Relaxed structures: amorphous SiO2/HfO2 with an oxide layer of 75% Ge and 25% Ga

Each slab has the added oxide between SiO2 below and HfO2 above. Learned potentials melted, quenched and relaxed it. DFT then relaxed only its middle, for up to 12 steps.

A slab (Ga2Ge6Hf24O111Si24), relaxed in r2SCAN:
167
Lattice="10.5 0 0 0 10.5 0 0 0 29" pbc="T T F"
O 4.976 3.59 5.335
O 7.311 4.863 5.386
O 5.118 6.359 5.395
O 6.064 8.851 5.447
O 5.819 0.955 5.536
O 8.697 2.614 5.641
O 8.28 0.032 5.668
O 0.345 1.408 5.713
O 3.318 1.573 5.813
Si 5.746 4.946 5.851
Si 4.845 2.131 6.087
O 9.864 5.05 6.144
Si 5.002 7.804 6.125
O 3.46 8.271 6.05
Si 6.719 10.214 6.072
Si 9.296 1.217 6.217
Si 8.514 4.124 6.199
Si 1.825 1.175 6.391
O 1.703 10.051 6.396
O 1.164 7.209 6.602
Si 2.095 8.552 6.877
Si 0.31 5.913 7.176
O 5.679 4.941 7.484
O 5.481 2.404 7.597
O 1.847 2.175 7.679
O 7.958 3.794 7.695
O 5.318 7.782 7.725
O 6.62 9.999 7.709
O 9.252 0.925 7.846
O 1.253 4.799 7.908
Si 6.4 3.652 8.168
O 9.771 6.56 8.201
O 2.117 8.838 8.475
Si 1.799 3.466 8.658
Si 5.643 9.071 8.658
O 8.858 8.914 8.875
O 4.357 10.012 8.976
O 3.34 3.843 9.054
Si 9.004 0.021 9.207
Si 9.105 7.375 9.421
O 6.52 3.948 9.732
Si 3.056 9.361 9.693
Ga 3.632 5.425 9.806
O 7.85 6.425 9.947
O 7.875 0.933 9.997
O 1.009 3.188 10.061
O 6.262 8.686 10.073
O 2.062 6.139 10.165
O 5.202 6.121 10.18
Si 6.642 5.427 10.441
O 10.106 10.374 10.449
O 10.282 7.505 10.523
O 3.722 8.151 10.598
O 2.524 10.418 10.816
O 9.23 2.995 11.204
Si 0.895 6.537 11.178
Si 5.182 8.507 11.28
Si 8.161 1.782 11.373
Si 0.214 3.599 11.425
O 0.1 5.197 11.61
O 6.758 2.339 11.944
O 8.391 8.809 11.885
O 4.9 9.966 11.942
Si 9.547 9.961 11.949
O 6.693 5.018 11.999
Si 3.397 10.499 12.223
O 1.514 7.352 12.418
O 5.868 7.607 12.419
O 8.82 0.803 12.491
O 3.591 1.499 12.772
O 0.952 3.134 12.837
Si 6.667 3.668 12.878
O 0.151 9.539 13.029
Ge 7.356 8.184 13.146
O 2.704 9.546 13.334
Si 1.393 8.595 13.436
O 5.306 3.504 13.797
O 7.97 3.728 13.797
O 8.153 6.83 13.865
O 6.893 9.535 14.141
Ge 4.262 2.164 14.238
Ge 1.514 3.767 14.391
O 2.245 5.362 14.412
O 1.239 7.964 14.92
O 2.808 2.748 15.03
Ge 6.796 0.194 15.384
O 5.155 1.069 15.353
O 8.04 1.363 15.381
Hf 8.642 3.243 15.548
O 0.146 3.779 15.542
Ge 2.296 6.701 15.573
Ge 8.005 6.672 15.615
O 3.739 7.573 15.878
O 6.438 7.294 15.994
O 7.923 5.022 16.233
O 9.276 7.676 16.206
O 6.545 9.981 16.991
O 1.599 6.148 17.118
Hf 5.132 7.894 17.298
O 9.081 2.918 17.535
O 6.475 2.585 17.59
O 1.288 9.651 17.649
O 3.925 2.59 17.686
O 4.426 5.958 17.74
O 4.118 9.678 17.698
Hf 10.473 8.035 17.761
O 9.332 9.821 17.777
Hf 5.209 0.921 17.917
O 0.997 2.312 17.882
Hf 0.144 4.244 17.898
Hf 5.227 4.165 18.054
O 9.712 6.045 18.062
Ga 0.209 0.638 18.331
O 6.877 7.752 18.718
Hf 7.941 2.588 19.137
Hf 2.816 6.156 19.117
Hf 7.892 9.58 19.088
Hf 2.56 2.463 19.22
O 1.661 4.41 19.188
O 6.85 4.545 19.167
Hf 8.122 6.142 19.22
O 1.543 7.704 19.231
Hf 2.686 9.496 19.151
O 6.746 0.752 19.293
O 4.078 0.893 19.619
O 9.298 0.994 19.611
O 4.077 7.815 19.55
O 9.285 7.965 19.605
O 1.588 0.692 19.66
O 9.369 4.204 19.659
O 4.114 4.259 19.674
O 2.924 2.593 21.28
O 8.175 2.589 21.279
O 2.926 6.086 21.275
O 8.174 6.091 21.275
O 2.924 9.602 21.272
O 8.172 9.601 21.271
O 0.199 2.591 21.479
O 5.45 2.588 21.469
O 0.197 6.088 21.472
O 5.448 6.084 21.476
O 0.197 9.593 21.469
O 5.446 9.588 21.472
Hf 4.331 0.838 21.761
Hf 9.581 0.841 21.764
Hf 4.331 4.335 21.766
Hf 9.583 4.338 21.767
Hf 4.337 7.836 21.762
Hf 9.584 7.841 21.759
Hf 1.668 2.59 22.866
Hf 6.914 2.586 22.862
Hf 1.669 6.088 22.858
Hf 6.919 6.085 22.86
Hf 1.668 9.593 22.856
Hf 6.919 9.59 22.858
O 2.957 0.841 23.235
O 8.206 0.838 23.236
O 2.959 4.34 23.238
O 8.207 4.34 23.235
O 2.961 7.842 23.228
O 8.211 7.842 23.228
O 0.515 0.838 23.29
O 5.764 0.838 23.287
O 0.518 4.342 23.293
O 5.767 4.334 23.291
O 0.522 7.841 23.281
O 5.772 7.836 23.287

A slab (Ga2Ge6Hf24O111Si24), relaxed in r2SCAN:
167
Lattice="10.5 0 0 0 10.5 0 0 0 30" pbc="T T F"
O 4.485 0.013 5.314
O 4.401 7.62 5.376
O 4.502 2.638 5.86
Si 3.951 9.093 5.912
O 2.312 8.982 5.954
O 3.802 5.15 6.056
Si 5.057 1.201 6.311
O 6.688 1.162 6.475
O 2.048 3.235 6.688
Si 3.596 3.694 6.704
Si 4.222 6.594 6.657
O 0.42 6.954 7.09
Si 1.615 8.083 7.163
O 10.227 4.294 7.313
O 8.996 0.065 7.362
O 5.656 6.439 7.399
O 4.698 9.013 7.376
O 8.428 6.353 7.589
O 2.917 7.122 7.572
Si 7.608 0.792 7.791
O 4.47 0.941 7.828
Si 0.862 3.185 7.788
Si 9.959 5.845 7.829
O 0.477 1.61 7.971
O 0.916 9.347 7.964
Si 10.395 0.1 8.225
O 4.059 3.789 8.252
Si 6.963 6.134 8.291
Si 5.059 10.08 8.524
O 6.933 4.547 8.582
O 8.03 2.126 8.663
O 6.671 10.283 8.69
O 1.39 3.783 9.215
Si 7.08 3.203 9.41
O 10.402 5.939 9.384
O 9.912 10.326 9.722
O 5.622 2.634 9.806
Si 4.288 3.562 9.827
O 7.116 6.903 9.769
O 4.391 9.795 9.959
O 4.333 5.111 10.219
Si 0.77 4.885 10.255
O 7.733 3.507 10.835
O 3.452 2.87 11.074
O 4.008 7.501 11.107
O 10.259 4.029 11.155
Si 9.892 0.166 11.262
O 1.66 5.659 11.362
Si 7.263 6.756 11.411
Si 4.009 9.082 11.379
Si 4.415 6.016 11.545
O 8.649 1.118 11.557
O 0.757 0.919 11.693
O 2.489 9.462 11.816
O 5.979 5.932 11.894
Si 8.011 2.478 12.035
O 8.556 5.93 11.962
O 9.75 9.326 12.159
O 7.189 8.133 12.306
Si 9.53 4.72 12.418
O 4.975 9.489 12.605
Si 1.808 0.149 12.664
O 6.605 1.985 12.698
Si 3.123 2.752 12.652
O 3.589 5.371 12.768
Si 1.904 5.3 13.027
O 2.928 1.215 13.057
O 8.858 3.385 13.065
O 1.902 3.634 13.201
O 0.159 5.387 13.402
Ge 6.013 8.441 13.617
O 6.486 4.364 13.739
Si 5.958 2.865 13.846
O 4.33 3.01 13.804
Ge 9.956 9.439 13.895
O 1.037 10.228 14.037
O 4.883 7.152 14.082
O 2.073 6.156 14.522
O 10.213 7.94 14.629
O 8.631 10.159 14.714
Ge 7.175 5.369 14.934
O 7.373 7.108 14.865
O 6.095 9.604 15.055
O 8.822 4.862 15.248
O 6.098 2.174 15.299
O 8.808 2.172 15.515
Hf 0.069 6.261 15.473
Hf 3.858 6.516 15.597
O 3.149 8.535 15.733
Hf 7.571 0.739 15.933
O 3.966 0.588 16.009
Hf 4.074 2.544 16.033
O 6.025 5.242 16.293
Ge 4.689 9.47 16.305
O 0.435 4.455 16.391
Ge 9.401 3.483 16.467
O 3.283 4.499 16.493
O 5.253 7.748 16.62
Ga 1.756 8.879 16.904
O 9.161 6.657 17.036
Hf 7.204 7.31 16.989
O 1.143 7.117 17.136
O 0.115 2.449 17.52
O 2.768 2.146 17.631
O 5.215 2.622 17.636
O 0.145 9.516 17.564
O 8.185 3.912 17.711
O 8.24 0.682 17.783
Hf 1.736 3.777 17.836
O 5.617 10.136 17.758
O 2.857 9.822 18.102
O 8.077 8.589 18.18
Hf 6.082 4.266 18.378
Hf 10.207 0.766 18.613
O 6.672 6.242 18.592
Hf 9.971 7.681 18.578
Hf 4.209 0.997 18.747
O 3.88 7.487 18.677
Ga 8.805 4.024 19.49
Hf 7.239 10.101 19.461
O 6.089 1.246 19.605
O 4.548 4.916 19.634
O 9.956 5.492 19.561
Ge 2.966 8.689 19.564
O 1.676 3.749 19.821
O 9.512 2.395 19.869
O 1.239 8.282 19.895
O 7.027 3.78 20.045
Hf 5.352 6.876 19.997
O 9.197 10.111 19.993
O 1.151 0.78 20.059
O 4.032 2.267 20.411
O 3.727 10.175 20.365
O 6.642 8.443 20.475
O 9.412 7.618 20.701
O 3.817 7.748 21.06
Hf 0.498 2.361 21.237
Hf 3.273 4.082 21.208
Hf 5.931 2.236 21.444
Hf 10.482 9.347 21.543
Hf 0.114 5.941 21.556
O 6.399 6.181 21.614
O 6.675 0.297 21.718
O 2.13 5.668 21.862
Hf 3.034 0.577 22.097
O 10.224 4.001 22.144
O 10.182 0.833 22.24
Hf 7.896 7.62 22.179
O 2.281 2.505 22.27
O 7.703 2.708 22.435
O 4.915 4.128 22.372
O 1.748 9.632 22.401
O 0.662 7.543 22.649
Hf 2.753 7.7 22.652
O 8.838 9.299 22.796
O 4.75 1.319 22.921
O 8.96 6.042 22.885
Hf 5.79 9.884 23.334
Hf 8.472 0.957 23.355
Hf 5.557 5.842 23.395
O 3.87 9.433 23.353
O 6.355 7.912 23.505
Hf 8.596 4.084 23.57
O 3.803 6.573 23.897
O 6.942 4.843 24.369
O 7.03 0.265 24.525
O 9.194 2.429 24.474

A slab (Ga2Ge6Hf24O111Si24), relaxed in r2SCAN:
167
Lattice="10.5 0 0 0 10.5 0 0 0 29" pbc="T T F"
O 0.985 2.749 5.198
O 1.237 5.369 5.325
O 4.037 5.784 5.396
O 2.121 0.061 5.572
O 10.129 0.573 5.573
O 2.299 7.861 5.55
O 9.185 4.072 5.781
Si 1.067 1.28 5.907
Si 0.334 4.105 5.895
O 6.572 4.59 5.884
Si 2.515 6.272 5.873
O 6.233 7.219 5.944
O 8.583 8.67 5.878
O 7.373 2.01 5.96
Si 5.492 5.781 6.21
Si 7.741 3.559 6.412
Si 1.964 9.177 6.447
O 6.373 9.893 6.417
Si 9.562 9.841 6.486
Si 7.108 8.425 6.576
Si 7.122 0.737 6.975
O 0.416 9.106 6.997
O 8.574 0.166 7.502
O 1.441 1.63 7.476
O 0.587 4.054 7.496
O 2.531 6.176 7.491
O 5.068 5.57 7.77
O 2.905 9.26 7.773
O 3.155 3.699 8.041
O 7.752 3.458 8.067
O 7.347 8.009 8.136
O 6.284 1.317 8.232
Si 1.657 3.068 8.213
Si 3.575 5.255 8.325
Si 6.889 2.55 9.155
Si 2.955 9.295 9.354
Si 8.031 8.473 9.518
O 9.587 8.965 9.513
O 1.173 2.963 9.742
O 5.689 3.446 9.821
O 2.762 0.324 9.859
O 3.375 5.707 9.868
O 1.714 8.444 9.937
O 4.413 8.778 9.878
O 7.036 9.653 9.987
O 7.743 1.982 10.436
O 7.999 7.285 10.624
Si 0.298 8.807 10.604
Si 5.592 9.566 10.676
O 5.12 0.603 10.874
Si 3.578 0.942 11.114
O 3.296 2.513 11.144
Si 1.767 3.071 11.228
Si 5.68 3.888 11.395
Si 3.146 5.552 11.477
O 0.348 10.16 11.497
O 6.941 4.88 11.611
O 10.43 7.569 11.589
O 1.817 4.61 11.715
O 4.422 4.698 11.976
Si 8.881 7.378 11.994
Si 7.541 1.921 12.084
O 5.81 8.943 12.141
O 0.974 2.151 12.299
O 6.084 2.634 12.343
O 2.962 6.899 12.328
O 3.031 0.248 12.487
Ge 1.312 0.248 12.821
O 7.36 0.481 12.826
O 8.816 2.605 12.793
O 8.743 6.076 12.909
O 8.38 8.646 12.862
Si 7.263 5.421 13.089
Si 6.999 9.45 13.139
O 6.14 6.555 13.436
Ga 2.542 7.548 13.929
O 1.468 9.053 13.919
Hf 10.338 2.89 14.056
O 0.555 0.835 14.312
O 7.345 4.39 14.308
O 6.411 9.087 14.619
O 1.688 3.312 14.737
Ge 5.928 7.434 14.926
O 9.902 4.81 15.06
O 4.101 7.452 15.17
O 1.84 6.495 15.354
Ga 0.459 9.755 15.368
O 9.148 9.919 15.66
O 4.283 2.048 15.834
O 9.388 2.396 15.761
Hf 7.954 4.936 16.09
O 7.003 6.659 16.053
O 6.884 0.972 16.168
Ge 0.487 5.656 16.153
Ge 8.612 0.912 16.297
Hf 2.692 3.136 16.326
O 3.698 4.808 16.406
Ge 5.801 2.261 16.595
Ge 3.395 6.497 16.664
O 6.49 3.817 16.817
O 1.133 9.291 16.947
O 9.878 6.707 16.993
O 1.114 4.364 17.233
O 4.806 6.985 17.618
O 1.739 1.951 17.906
O 8.902 4.327 17.908
O 2.078 6.759 17.905
O 9.115 1.293 17.985
O 5.375 1.966 18.323
Hf 10.437 2.967 18.326
Hf 0.135 8.2 18.285
O 8.864 8.998 18.617
O 6.132 9.137 19.172
O 3.538 9.964 19.187
O 3.63 4.473 19.345
Hf 5.39 7.378 19.389
Hf 2.007 0.591 19.491
Hf 9.045 0.136 19.642
Hf 5.331 0.309 19.609
Hf 1.947 5.624 19.607
O 0.541 9.763 19.607
Hf 8.616 5.233 19.714
Hf 5.188 3.429 19.759
O 0.204 4.348 19.763
O 7.061 4.076 19.936
O 7.248 6.725 20.013
O 0.258 6.913 19.984
O 7.196 1.172 20.148
O 0.074 1.7 20.052
O 3.799 1.831 20.217
O 3.574 6.984 20.188
O 1.92 0.338 21.748
O 5.429 0.342 21.746
O 8.93 0.341 21.741
O 1.918 5.59 21.75
O 5.427 5.595 21.746
O 8.924 5.594 21.752
O 1.922 2.862 21.948
O 5.425 2.866 21.938
O 8.924 2.869 21.939
O 1.932 8.115 21.945
O 5.432 8.118 21.936
O 8.935 8.116 21.944
Hf 0.171 1.748 22.231
Hf 3.675 1.751 22.233
Hf 7.177 1.75 22.227
Hf 0.181 6.999 22.238
Hf 3.681 7.001 22.231
Hf 7.181 7.001 22.232
Hf 1.923 4.333 23.333
Hf 5.426 4.335 23.327
Hf 8.924 4.334 23.333
Hf 1.933 9.584 23.333
Hf 5.434 9.583 23.328
Hf 8.934 9.587 23.329
O 0.176 0.373 23.703
O 3.678 0.375 23.701
O 7.186 0.375 23.697
O 0.175 5.623 23.71
O 3.674 5.625 23.699
O 7.172 5.627 23.705
O 0.17 3.182 23.76
O 3.677 3.186 23.758
O 7.173 3.184 23.756
O 0.186 8.431 23.765
O 3.688 8.434 23.76
O 7.181 8.434 23.758

A slab (Ga2Ge6Hf24O111Si24), relaxed in r2SCAN:
167
Lattice="10.5 0 0 0 10.5 0 0 0 29" pbc="T T F"
O 5.09 1.649 5.242
O 3.092 10.142 5.225
O 2.459 2.173 5.258
O 7.808 2.2 5.507
O 2.63 7.328 5.532
Si 3.602 1.123 5.728
O 10.441 2.784 5.822
O 6.095 4.151 5.769
O 2.141 4.635 5.916
O 9.418 0.23 5.986
Si 6.279 2.517 5.959
O 0.182 6.115 5.978
Si 3.26 8.761 6.075
Si 1.507 3.139 6.155
Si 9.194 1.832 6.284
Si 1.749 6.162 6.308
O 4.846 8.746 6.299
O 8.343 5.433 6.415
O 9.32 8.074 6.542
O 6.265 6.781 6.715
Si 6.777 5.261 6.759
O 7.219 9.412 6.837
Si 9.443 6.507 6.914
Si 8.832 9.543 6.938
Si 6.088 8.315 7.205
O 3.617 1.126 7.359
O 6.202 2.205 7.558
O 2.619 8.9 7.553
O 1.699 2.822 7.75
O 8.988 1.961 7.909
O 1.749 6.509 7.915
O 6.53 4.688 8.259
Si 3.077 2.262 8.386
O 9.324 9.931 8.437
O 4.138 3.494 8.486
O 9.465 6.393 8.545
Si 5.746 3.326 8.636
Si 2.61 7.685 8.627
O 5.972 8.357 8.838
O 3.969 6.852 8.941
Si 8.902 0.849 9.072
O 7.365 0.658 9.528
O 2.972 1.641 9.85
Si 9.54 5.498 9.944
Si 5.147 7.436 9.911
O 2.085 8.388 9.996
O 5.773 3.445 10.3
O 9.087 3.929 10.308
O 0.621 5.512 10.259
O 9.708 1.401 10.358
O 6.018 6.279 10.666
O 3.197 5.084 10.803
O 5.285 0.626 10.946
O 8.614 6.384 10.918
Si 6.876 0.663 11.064
O 4.444 8.335 11.072
Si 3.801 1.205 11.174
Si 9.029 2.587 11.272
Si 2.922 8.866 11.321
Ge 4.522 4.088 11.418
Ge 1.62 5.105 11.603
O 7.528 2.027 11.697
O 2.946 10.44 11.687
Si 7.259 6.106 11.753
O 7.425 9.886 11.868
O 4.042 2.527 12.099
O 1.637 3.514 12.287
O 7.435 4.687 12.511
O 2.208 8.208 12.593
O 9.73 8.489 12.573
O 9.752 2.596 12.701
O 7.115 7.276 12.847
O 4.774 5.096 12.867
O 0.857 5.974 12.948
Ge 8.04 8.735 12.996
Ge 0.667 7.693 13.208
Ge 1.98 3.21 13.97
O 2.612 1.594 14.099
Ga 7.275 3.802 14.053
Si 9.837 2.264 14.309
Si 4.559 4.914 14.483
O 7.561 9.246 14.586
O 10.303 0.763 14.685
O 3.098 4.271 14.771
O 8.405 2.746 14.921
O 0.49 3.282 14.863
O 0.662 8.148 14.867
O 5.777 3.974 14.976
O 4.531 6.316 15.348
Ga 3.424 1.175 15.599
Hf 0.593 9.799 15.838
O 2.682 10.093 16.043
O 8.177 7.062 16.108
Si 7.884 8.645 16.065
O 9.217 9.511 16.532
O 4.298 1.973 16.873
Ge 4.454 6.474 17.093
O 6.933 9.112 17.304
O 1.076 8.984 17.712
O 1.631 4.243 17.765
O 3.824 7.969 17.772
O 9.688 1.341 17.943
O 4.216 4.915 17.874
O 6.024 6.762 17.854
O 7.065 4.473 18.004
Hf 8.102 6.328 17.992
O 2.066 1.233 18.083
O 7.173 1.338 18.119
Hf 2.926 9.81 18.122
Hf 3.14 3.073 18.171
O 9.514 4.94 18.285
Hf 8.431 10.184 18.386
Hf 8.441 3.021 18.483
O 9.142 7.916 18.744
O 4.638 10.083 19.215
Hf 0.68 4.652 19.413
Hf 0.566 1.293 19.505
O 4.695 2.956 19.506
Hf 5.679 4.888 19.501
Hf 5.616 8.1 19.484
Hf 0.408 8.338 19.546
Hf 5.825 1.241 19.569
O 9.933 2.983 19.845
O 1.324 6.538 19.836
O 9.871 10.143 19.838
O 7.194 6.487 19.947
O 1.938 9.879 19.948
O 1.987 3.007 19.981
O 4.598 6.55 20.027
O 7.082 9.943 19.973
O 7.193 2.963 20.063
O 0.742 1.247 21.627
O 5.991 1.242 21.639
O 0.737 4.743 21.628
O 5.987 4.737 21.641
O 0.739 8.244 21.629
O 5.988 8.233 21.641
O 3.271 1.242 21.823
O 8.52 1.24 21.833
O 3.267 4.746 21.825
O 8.514 4.737 21.841
O 3.269 8.244 21.825
O 8.517 8.239 21.836
Hf 2.153 2.993 22.107
Hf 7.403 2.987 22.128
Hf 2.152 6.494 22.109
Hf 7.402 6.488 22.127
Hf 2.154 9.994 22.109
Hf 7.406 9.989 22.123
Hf 4.737 1.24 23.22
Hf 9.995 1.241 23.218
Hf 4.736 4.741 23.222
Hf 9.994 4.738 23.22
Hf 4.736 8.24 23.222
Hf 9.993 8.24 23.219
O 0.79 2.993 23.585
O 3.59 2.993 23.636
O 6.032 2.987 23.6
O 0.789 6.491 23.586
O 3.59 6.494 23.641
O 6.033 6.486 23.6
O 8.848 6.491 23.649
O 0.788 9.996 23.584
O 3.589 9.992 23.644
O 6.032 9.99 23.59
O 8.846 9.991 23.649
O 8.847 2.987 23.653

A slab (Ga2Ge6Hf24O111Si24), relaxed in r2SCAN:
167
Lattice="10.5 0 0 0 10.5 0 0 0 29" pbc="T T F"
O 4.387 8.602 5.195
O 2.157 7.042 5.335
O 7.006 9.18 5.36
O 1.742 9.541 5.413
O 4.971 0.527 5.606
O 9.665 8.575 5.623
Si 2.89 8.423 5.771
Si 5.517 9.542 5.912
O 5.868 2.868 6.05
O 10.315 5.756 6.015
O 10.125 0.453 6.143
O 2.182 4.626 6.075
O 7.888 6.806 6.119
O 8.047 4.34 6.22
Si 8.16 8.385 6.194
Si 0.329 9.527 6.233
Si 1.388 6 6.312
O 3.144 2.26 6.358
Si 4.702 1.822 6.517
O 0.4 2.81 6.534
Si 8.85 5.644 6.684
Si 1.938 3.24 6.838
Si 7.188 3.207 6.941
Si 9.874 1.693 7.115
O 8.286 2.009 7.097
O 3.113 8.473 7.388
O 5.635 9.435 7.525
O 1.496 6.551 7.844
O 8.072 8.752 7.788
O 0.643 9.047 7.771
O 4.987 1.571 8.109
O 8.966 5.626 8.307
Si 1.843 8.073 8.312
O 1.97 3.516 8.423
O 6.578 3.609 8.411
O 10.328 1.296 8.6
Si 6.776 9.222 8.652
O 4.063 5.621 8.832
Si 5.588 2.598 9.238
Si 3.124 4.291 9.354
O 5.974 8.073 9.541
O 7.142 10.436 9.53
O 4.271 3.289 9.838
Ge 5.239 6.539 9.787
O 2.286 8.563 9.757
Si 8.38 5.701 9.861
O 6.716 5.648 10.068
Si 10.336 1.377 10.224
O 9.016 7.069 10.44
O 6.403 2.086 10.521
O 2.391 4.793 10.672
O 0.943 0.34 10.771
O 8.941 4.537 10.813
Si 7.319 0.797 10.87
O 8.894 1.048 10.889
O 0.234 2.8 10.852
O 3.779 7.104 11.085
Si 3.198 8.751 11.079
O 4.397 9.807 11.141
O 1.046 6.81 11.43
Si 2.413 6.028 11.67
Si 9.988 7.306 11.726
O 10.073 8.901 11.81
Si 9.892 3.731 11.886
O 6.727 0.033 12.148
Si 0.765 9.931 12.098
O 2.184 9.117 12.288
Si 5.167 10.224 12.585
O 0.438 4.497 12.841
O 8.841 2.939 12.871
O 3.043 5.81 13.092
O 9.45 6.668 13.068
O 4.56 1.022 13.293
O 0.301 0.312 13.351
O 5.025 8.889 13.477
Ga 10.343 5.58 14.265
Ge 8.704 2.833 14.604
O 3.758 3.727 14.832
Ge 3.11 5.296 14.759
Ge 10.052 10.415 14.897
O 8.759 9.225 14.997
Hf 4.322 1.798 15.142
O 7.021 2.853 15.068
O 6.86 7.504 15.288
O 9.377 1.436 15.397
O 9.49 4.229 15.363
O 1.487 5.794 15.363
Hf 5.071 8.423 15.403
O 9.531 6.671 15.646
O 3.917 6.572 15.672
Si 8.363 7.833 15.735
O 2.658 1.148 15.773
O 0.761 9.706 15.849
O 5.433 10.414 15.812
O 3.154 8.912 16.155
Ga 6.787 2.927 16.874
Hf 2.192 7.301 16.926
Ge 2.122 10.377 16.895
O 5.111 2.212 17.009
Hf 9.47 5.277 17.286
O 8.354 7.74 17.394
O 7.627 4.383 17.628
O 5.506 8.462 17.624
Hf 5.662 0.183 17.821
O 7.348 1.626 18.047
O 10.477 3.787 18.038
O 1.552 8.955 17.98
O 0.957 0.908 18.068
O 0.586 6.44 18.063
O 3.607 0.298 18.16
O 3.364 6.698 18.432
Ge 4.855 7.38 18.896
O 7.381 9.866 18.905
O 6.229 6.228 19.073
Hf 7.595 7.95 19.162
Hf 0.305 2.344 19.294
O 8.885 5.901 19.423
Hf 0.594 9.783 19.583
Hf 7.234 4.528 19.666
O 9.577 0.694 19.85
O 5.489 0.792 19.865
Hf 3.537 1.329 19.924
Hf 7.577 1.14 19.959
Hf 0.252 6.576 20.013
O 2.112 2.921 20.085
O 9.442 8.282 20.108
O 8.782 3.09 20.163
O 5.82 3.311 20.186
O 1.613 8.035 20.247
O 5.563 8.326 20.191
O 1.975 0.353 20.408
O 0.308 4.648 21.829
O 3.809 4.648 21.831
O 7.311 4.645 21.83
O 0.317 9.899 21.825
O 3.816 9.894 21.826
O 7.31 9.897 21.828
O 0.309 2.122 22.023
O 3.812 2.12 22.016
O 7.307 2.12 22.021
O 0.306 7.371 22.024
O 3.81 7.369 22.027
O 7.314 7.367 22.018
Hf 2.061 3.238 22.309
Hf 5.559 3.239 22.311
Hf 9.058 3.237 22.311
Hf 2.059 8.485 22.309
Hf 5.563 8.485 22.31
Hf 9.059 8.487 22.309
Hf 0.311 0.65 23.41
Hf 3.812 0.65 23.408
Hf 7.309 0.652 23.412
Hf 0.305 5.9 23.415
Hf 3.807 5.899 23.416
Hf 7.31 5.901 23.413
O 2.064 1.796 23.833
O 5.557 1.8 23.839
O 9.058 1.8 23.838
O 2.057 4.604 23.785
O 5.557 4.607 23.786
O 9.057 4.607 23.785
O 2.054 7.046 23.839
O 5.562 7.048 23.837
O 9.056 7.052 23.844
O 2.064 9.854 23.78
O 5.563 9.857 23.782
O 9.064 9.86 23.777
